Relaxed point defects in Ag3NSeO3 (R3c)

Each is one defect in a periodic cell, named by the atoms that it adds and removes. Nearby atoms may have rearranged, and its site needn't be the most stable one. Unless it was free, the lattice is the bulk crystal's, which may come from another functional.

Ni in place of one Ag atom (Ag23N8NiO24Se8, charge -1), loosely relaxed in r2SCAN:
64
Lattice="0 9.7713 3.8515 8.4622 -4.8857 3.8515 8.4622 4.8857 -3.8515" pbc="T T T"
N 8.436 5.127 -3.199
Se 8.44 4.998 -1.393
N 12.766 2.442 -1.106
N 8.453 9.847 -1.129
N 4.177 2.382 -1.048
O 7.279 3.879 -0.865
O 9.911 4.372 -0.825
O 8.199 6.417 -0.477
Ag 7.888 1.972 0.06
Ag 11.324 5.803 0.055
Ag 6.189 6.941 0.091
Se 12.728 2.406 0.622
Se 8.491 9.869 0.594
Se 4.266 2.403 0.678
N 8.414 0.016 0.851
N 12.654 7.295 0.868
N 4.242 7.384 0.866
O 11.227 1.877 1.2
O 9.71 8.88 1.219
O 8.754 11.405 1.24
O 5.535 1.449 1.276
O 13.873 1.386 1.309
O 12.972 3.934 1.302
O 4.527 3.958 1.285
O 7.058 9.299 1.288
O 2.879 1.838 1.422
Ag 1.091 3.264 1.776
Ag 9.847 3.406 1.831
Ag 6.578 4.416 1.811
Ag 9.141 6.871 1.918
Ag 13.254 -0.59 2.005
Ag 4.94 -0.522 2.013
Ag 14.978 4.412 1.977
Ag 5.597 10.756 1.986
Ag 10.775 11.84 1.968
Se 8.521 -0.127 2.571
N 8.522 4.883 2.582
Se 4.233 7.317 2.594
Se 12.676 7.36 2.593
O 10.101 -0.463 3.092
O 7.512 -1.359 3.215
O 3.038 6.295 3.195
O 5.702 6.766 3.207
O 12.374 8.911 3.179
O 8.106 1.318 3.329
O 11.505 6.364 3.283
O 14.158 6.896 3.254
O 3.964 8.828 3.286
Ag 15.496 8.565 3.756
Ag 10.336 9.347 3.826
Ag 1.924 9.436 3.785
Ni 8.115 -3.007 3.862
Ag 11.383 1.062 3.872
Ag 6.106 1.87 3.924
Ag 3.661 4.326 3.892
Ag 7.103 8.3 3.877
Ag 12.115 4.406 3.957
Se 8.461 4.855 4.317
O 6.997 4.254 4.897
O 8.643 6.397 4.937
O 9.678 3.899 4.993
Ag 9.063 1.973 5.788
Ag 5.736 5.846 5.854
Ag 10.529 6.928 6.043

Ni in place of one Ag atom (Ag23N8NiO24Se8, atomic moments summing to 1 μB), loosely relaxed in r2SCAN:
64
Lattice="0 9.7713 3.8515 8.4622 -4.8857 3.8515 8.4622 4.8857 -3.8515" pbc="T T T"
N 8.453 4.963 -3.274
Se 8.463 4.958 -1.515
N 4.244 2.483 -1.101
N 12.741 2.477 -1.135
N 8.436 9.751 -1.074
O 7.306 3.922 -0.862
O 9.934 4.415 -0.89
O 8.2 6.49 -0.863
Ag 11.256 5.871 0.021
Ag 6.242 6.911 -0.008
Ag 7.894 2.011 0.104
Se 4.291 2.488 0.627
Se 12.711 2.484 0.593
Se 8.465 9.797 0.652
N 4.314 7.352 0.826
N 8.424 0.042 0.884
N 12.586 7.327 0.859
O 5.502 1.481 1.246
O 11.217 1.969 1.202
O 12.953 4.023 1.244
O 13.882 1.486 1.267
O 2.849 1.96 1.312
O 4.589 4.025 1.25
O 9.663 8.789 1.285
O 7.009 9.274 1.321
O 8.761 11.33 1.278
Ag 9.87 3.502 1.939
Ag 6.602 4.501 1.897
Ag 10.782 11.799 1.943
Ag 4.873 -0.489 1.951
Ag 13.293 -0.492 1.953
Ag 1.382 3.446 1.957
Ag 14.935 4.461 2.014
Ag 9.062 6.856 2.019
Ag 5.61 10.805 1.963
Se 8.495 -0.109 2.613
Se 4.299 7.329 2.555
Se 12.622 7.332 2.587
N 8.515 4.948 2.773
O 7.5 -1.355 3.207
O 10.047 -0.483 3.156
O 3.08 6.337 3.166
O 5.753 6.783 3.21
O 14.1 6.804 3.204
O 4.036 8.86 3.211
O 12.362 8.872 3.218
O 11.452 6.329 3.271
O 8.058 1.32 3.374
Ni 8.091 -3.181 3.48
Ag 15.515 8.358 3.77
Ag 1.991 9.337 3.785
Ag 11.392 1.041 3.869
Ag 6.023 1.836 3.899
Ag 3.613 4.37 3.914
Ag 12.138 4.37 3.924
Ag 7.109 8.343 3.902
Ag 10.355 9.352 3.908
Se 8.428 4.802 4.501
O 6.942 4.192 4.994
O 9.654 3.801 5.07
O 8.614 6.283 5.391
Ag 9.079 1.858 5.83
Ag 5.598 5.779 5.846
Ag 10.696 6.903 5.916

Ni in place of one Ag atom (Ag23N8NiO24Se8, charge +2, atomic moments summing to 1 μB), loosely relaxed in r2SCAN:
64
Lattice="0 9.7713 3.8515 8.4622 -4.8857 3.8515 8.4622 4.8857 -3.8515" pbc="T T T"
N 8.435 5.075 -3.182
Se 8.442 4.997 -1.412
N 12.685 2.539 -1.278
N 4.261 2.582 -1.172
N 8.45 9.662 -1.026
O 9.956 4.51 -0.866
O 7.343 3.887 -0.797
O 8.127 6.508 -0.751
Ag 11.262 5.986 0.017
Ag 6.128 6.914 -0.027
Ag 7.908 1.933 0.172
Se 12.807 2.526 0.452
Se 4.3 2.572 0.563
Se 8.42 9.753 0.715
N 4.191 7.35 0.758
N 12.649 7.377 0.84
N 8.419 -0.078 0.925
O 14.133 1.545 0.932
O 13.057 4.053 1.11
O 5.496 1.552 1.196
O 11.437 1.916 1.226
O 2.839 2.02 1.205
O 4.605 4.093 1.221
O 6.937 9.239 1.312
O 8.648 11.32 1.304
O 9.619 8.792 1.397
Ag 4.825 -0.417 1.836
Ag 13.439 -0.396 1.89
Ag 5.583 10.836 1.943
Ag 10.672 11.863 1.939
Ag 9.97 3.414 2.039
Ag 6.628 4.501 1.953
Ag 14.954 4.471 2.043
Ag 1.442 3.423 2.065
Ag 9.09 6.82 2.139
Se 4.222 7.343 2.501
Se 12.673 7.379 2.585
Se 8.451 -0.241 2.659
N 8.557 4.885 2.862
O 3.026 6.342 3.138
O 5.696 6.792 3.116
O 3.979 8.88 3.145
O 9.987 -0.627 3.223
O 14.149 6.834 3.186
O 12.399 8.915 3.216
O 7.421 -1.423 3.313
O 11.489 6.374 3.25
O 8.042 1.208 3.398
Ni 7.476 -3.37 3.507
Ag 1.974 9.439 3.835
Ag 11.338 0.945 3.866
Ag 6.054 1.827 3.905
Ag 3.55 4.363 3.868
Ag 12.13 4.401 3.886
Ag 7.057 8.316 3.885
Ag 15.646 8.302 3.858
Ag 10.376 9.317 3.972
Se 8.407 4.769 4.589
O 6.882 4.221 5.047
O 9.586 3.744 5.193
O 8.594 6.214 5.522
Ag 5.415 5.807 5.597
Ag 10.724 6.898 5.841
Ag 9.059 1.765 5.855

Cr in place of one Ag atom (Ag23CrN8O24Se8, charge +1), loosely relaxed in r2SCAN:
64
Lattice="0 9.7713 3.8515 8.4622 -4.8857 3.8515 8.4622 4.8857 -3.8515" pbc="T T T"
N 8.281 4.835 -3.564
N 12.65 2.656 -1.353
N 4.154 2.477 -1.277
N 8.583 9.733 -1.092
Se 8.693 5.04 -0.808
O 7.378 3.976 -0.539
Ag 7.911 1.926 0.015
Ag 11.552 5.737 0.015
O 8.219 6.406 0.109
O 9.94 4.299 0.157
Ag 6.164 6.965 0.169
Se 12.891 2.337 0.313
O 14.294 1.171 0.427
Se 4.255 2.516 0.444
Se 8.522 9.84 0.628
N 12.742 7.406 0.652
N 4.143 7.473 0.707
N 8.429 0.02 0.834
O 11.767 1.419 1.098
O 5.523 1.585 1.073
O 2.849 1.863 1.136
O 4.445 4.059 1.087
O 13.225 3.692 1.232
O 7.042 9.309 1.238
O 8.672 11.452 1.187
O 9.737 8.991 1.401
Ag 13.463 -0.627 1.668
Ag 4.873 -0.337 1.824
Ag 5.547 10.796 1.819
Ag 6.457 4.573 1.941
Ag 10.64 11.99 1.894
Ag 1.491 3.391 1.951
Ag 15.136 4.276 1.991
Ag 9.479 3.209 2.079
Ag 9.079 7.033 2.361
Se 12.649 7.309 2.383
Se 4.118 7.465 2.443
Se 8.32 -0.059 2.596
O 11.363 6.333 2.906
O 9.94 -0.415 3.087
O 8.255 1.628 3.142
N 8.256 5.134 3.06
O 2.955 6.437 3.097
O 14.014 6.583 3.051
O 5.61 6.95 3.065
O 12.416 8.807 3.109
O 3.877 8.991 3.112
Cr 7.574 -3.585 3.649
Ag 3.525 4.334 3.612
Ag 11.248 1.163 3.707
Ag 11.922 4.422 3.729
Ag 6.243 2.078 3.78
Ag 15.591 7.942 3.838
Ag 7.01 8.47 3.821
Ag 10.371 9.355 3.89
Ag 1.899 9.522 3.882
O 8.177 -2.376 4.525
Se 8.197 4.885 4.722
O 9.5 4.017 5.329
Ag 5.136 5.821 5.277
O 6.784 4.23 5.359
Ag 9.064 1.844 5.66
O 8.222 6.416 5.769
Ag 10.472 7.203 5.854

Mn in place of one Ag atom (Ag23MnN8O24Se8, charge +2), loosely relaxed in r2SCAN:
64
Lattice="0 9.7713 3.8515 8.4622 -4.8857 3.8515 8.4622 4.8857 -3.8515" pbc="T T T"
N 4.161 2.432 -1.333
N 12.711 2.612 -1.236
N 8.642 9.708 -1.147
Se 8.303 5.086 -0.962
O 9.856 4.425 -0.616
O 7.271 3.908 -0.272
Ag 11.331 5.886 -0.136
Ag 8.068 1.969 0.133
O 8.189 6.424 0.1
N 16.604 0.131 0.196
Se 4.233 2.477 0.401
Ag 6.157 7.03 0.364
Se 12.861 2.408 0.472
N 12.746 7.285 0.598
Se 8.561 9.863 0.587
N 8.631 0.045 0.792
O 14.176 1.229 0.753
N 4.143 7.49 0.914
O 5.488 1.55 1.044
O 2.787 1.817 1.02
O 4.382 4.011 1.071
O 8.686 11.488 1.073
O 11.574 1.681 1.219
O 7.074 9.325 1.177
O 13.236 3.795 1.32
O 9.761 9.021 1.393
Ag 13.372 -0.643 1.668
Ag 5.597 10.798 1.793
Ag 4.886 -0.364 1.886
Ag 1.514 3.351 1.923
Ag 15.229 4.202 1.941
Ag 6.434 4.536 1.982
Ag 10.602 12.083 2.023
Ag 9.803 3.259 2.233
Ag 9.182 6.981 2.27
Se 12.726 7.221 2.332
Se 8.461 -0.043 2.562
Se 4.131 7.478 2.655
O 11.456 6.277 2.936
N 8.379 5.057 2.977
O 14.14 6.547 2.955
O 12.529 8.747 3.034
O 10.052 -0.411 3.121
O 8.314 1.626 3.101
O 3.033 6.379 3.302
O 5.653 7.036 3.254
O 3.79 8.978 3.324
Mn 7.301 -3.513 3.497
Ag 6.258 2.007 3.686
Ag 3.659 4.312 3.685
Ag 15.566 8.048 3.82
Ag 7.131 8.547 3.824
Ag 10.532 9.353 3.823
Ag 1.752 9.635 3.82
Ag 11.33 1.135 3.879
Ag 11.993 4.432 3.895
O 7.836 -2.128 4.172
Se 8.233 4.907 4.657
O 6.762 4.247 5.162
O 9.461 4.022 5.406
Ag 5.283 5.84 5.549
Ag 9.079 1.837 5.63
O 8.217 6.419 5.637
Ag 10.472 7.206 5.775

Mn in place of one Ag atom (Ag23MnN8O24Se8, charge +1, atomic moments summing to 1.1 μB), loosely relaxed in r2SCAN:
64
Lattice="0 9.7713 3.8515 8.4622 -4.8857 3.8515 8.4622 4.8857 -3.8515" pbc="T T T"
N 12.741 2.596 -1.254
N 4.125 2.465 -1.246
N 8.641 9.748 -1.071
Se 8.484 5.103 -0.98
O 7.265 3.973 -0.566
O 9.879 4.334 -0.299
Ag 11.415 5.806 -0.024
N 16.667 -0.08 0.134
Ag 7.939 2.01 0.06
O 8.186 6.415 0.078
Ag 6.157 7.025 0.264
Se 12.916 2.385 0.452
Se 4.222 2.493 0.486
Se 8.545 9.886 0.646
N 12.717 7.346 0.664
N 8.537 0.116 0.817
O 14.212 1.24 0.763
N 4.159 7.494 0.853
O 5.489 1.556 1.094
O 2.802 1.836 1.142
O 4.426 4.027 1.143
O 11.597 1.687 1.184
O 8.693 11.495 1.172
O 13.256 3.798 1.27
O 7.062 9.35 1.254
O 9.744 9.023 1.442
Ag 13.404 -0.592 1.795
Ag 4.905 -0.378 1.893
Ag 1.398 3.353 1.889
Ag 15.231 4.299 1.938
Ag 6.5 4.542 1.901
Ag 5.551 10.805 1.861
Ag 9.77 3.312 1.996
Ag 10.644 12.063 2.021
Ag 10.447 -2.581 2.073
Ag 9.118 7.031 2.277
Se 12.657 7.275 2.394
Se 8.379 0.044 2.596
Se 4.153 7.484 2.589
N 8.388 5.079 2.909
O 11.394 6.304 2.964
O 14.049 6.578 3.038
O 9.991 -0.336 3.1
O 8.289 1.732 3.07
O 12.455 8.785 3.116
O 5.664 7.024 3.198
O 3.853 9.007 3.243
O 3.024 6.43 3.25
Mn 7.386 -3.624 3.46
Ag 3.548 4.327 3.686
Ag 11.309 1.173 3.825
Ag 6.242 2.064 3.763
Ag 11.97 4.433 3.844
Ag 1.81 9.535 3.786
Ag 15.495 7.985 3.857
Ag 7.115 8.533 3.854
Ag 10.461 9.366 3.919
O 7.989 -2.233 4.123
Se 8.276 4.887 4.588
O 6.81 4.252 5.136
O 9.513 3.961 5.252
Ag 5.269 5.824 5.459
O 8.341 6.361 5.56
Ag 9.036 1.841 5.651

Mn in place of one Ag atom (Ag23MnN8O24Se8), loosely relaxed in r2SCAN:
64
Lattice="0 9.7713 3.8515 8.4622 -4.8857 3.8515 8.4622 4.8857 -3.8515" pbc="T T T"
N 8.258 5 -3.453
Mn 7.435 6.132 -2.648
N 8.456 9.789 -1.267
N 12.422 2.693 -1.245
O 8.406 6.331 -1.155
N 4.076 2.2 -1.108
Se 9.226 4.692 -0.872
O 7.809 3.897 -0.395
Ag 12.116 5.852 -0.223
Ag 8.136 1.851 0.097
Ag 6.46 6.879 0.347
O 15.669 2.605 0.365
Se 12.773 2.479 0.5
O 10.032 5.074 0.532
Se 8.418 9.762 0.456
Se 4.294 2.38 0.586
N 4.201 7.39 0.655
N 8.427 -0.083 0.869
N 12.876 7.665 0.859
O 6.941 9.168 1.022
O 5.585 1.453 1.134
O 11.268 1.939 1.132
O 4.582 3.967 1.073
O 12.891 4.108 1.143
O 9.598 8.79 1.156
O 8.586 11.304 1.153
O 2.911 1.875 1.436
Ag 4.919 -0.564 1.693
O 14.426 0.73 1.729
Ag 13.068 -0.857 1.795
Ag 1.555 3.611 1.806
Ag 14.939 4.548 1.769
Ag 5.459 10.57 1.839
Ag 10.554 11.796 1.935
Ag 6.498 4.454 1.95
Ag 8.977 6.834 1.993
Ag 9.769 3.224 2.236
Se 4.1 7.413 2.377
Se 12.675 7.448 2.541
Se 8.249 -0.128 2.628
N 8.358 4.927 2.855
O 2.905 6.405 3.021
O 11.397 6.46 3.013
O 5.579 6.905 3.031
O 8.212 1.571 3.099
O 3.812 8.932 3.061
O 9.859 -0.51 3.178
O 14.032 6.746 3.276
O 12.433 8.949 3.303
Ag 12.059 4.396 3.613
Ag 15.732 8.129 3.611
Ag 11.278 1.053 3.683
Ag 1.793 9.566 3.669
Ag 7.064 8.328 3.809
Ag 3.578 4.539 3.891
Ag 6.342 2.204 3.95
Ag 10.406 9.428 3.998
Se 8.302 5.045 4.567
O 8.591 6.599 5.133
O 9.499 4.041 5.222
O 6.845 4.562 5.277
Ag 9.035 1.91 5.557
Ag 5.348 6.128 5.642
Ag 10.538 7.067 5.893

V in place of one Ag atom (Ag23N8O24Se8V), loosely relaxed in r2SCAN:
64
Lattice="0 9.7713 3.8515 8.4622 -4.8857 3.8515 8.4622 4.8857 -3.8515" pbc="T T T"
N 8.428 4.911 -2.901
N 12.76 2.504 -1.457
N 4.036 2.508 -1.196
Se 8.573 4.755 -1.135
N 8.461 9.986 -1.049
O 7.417 3.664 -0.655
O 10.113 4.272 -0.738
O 8.278 6.212 -0.382
Ag 11.473 5.918 -0.108
Ag 6.234 6.826 0.023
Ag 7.995 1.7 0.105
Se 12.753 2.469 0.257
V 15.924 1.55 0.363
Se 4.244 2.548 0.522
N 4.238 7.344 0.613
O 14.062 1.343 0.736
Se 8.407 9.877 0.661
N 12.739 7.44 0.759
N 8.41 -0.193 0.962
O 11.471 1.744 1.037
O 13.059 3.939 0.983
O 5.468 1.523 1.08
O 4.633 4.074 1.123
O 6.914 9.335 1.219
O 2.824 2.059 1.295
O 16.307 2.865 1.251
O 9.572 8.84 1.297
O 8.665 11.38 1.414
Ag 4.855 -0.448 1.673
Ag 10.782 11.79 1.69
Ag 13.211 -0.536 1.761
Ag 5.42 10.83 1.834
Ag 6.65 4.404 1.942
Ag 1.496 3.723 1.969
Ag 14.893 4.684 1.997
Ag 9.089 6.811 1.975
Ag 9.825 3.057 2.088
Ag 10.285 -2.684 2.229
Se 4.226 7.388 2.348
Se 12.648 7.396 2.483
O 7.901 -2.979 2.655
Se 8.232 -0.141 2.73
N 8.619 4.816 2.675
O 3.046 6.383 3.018
O 5.706 6.86 2.97
O 3.923 8.916 2.987
O 8.237 1.555 3.097
O 11.461 6.352 3.058
O 9.855 -0.518 3.247
O 14.104 6.843 3.151
O 12.328 8.9 3.177
Ag 1.797 9.328 3.631
Ag 12.025 4.355 3.696
Ag 11.262 1.003 3.77
Ag 3.619 4.418 3.786
Ag 6.331 2.209 3.933
Ag 15.651 8.17 3.949
Ag 7.087 8.264 3.859
Ag 10.319 9.214 4.001
Se 8.606 5.091 4.414
O 7.136 4.329 4.979
O 9.762 3.938 5.063
Ag 5.584 5.806 5.4
Ag 9.017 2.066 5.781
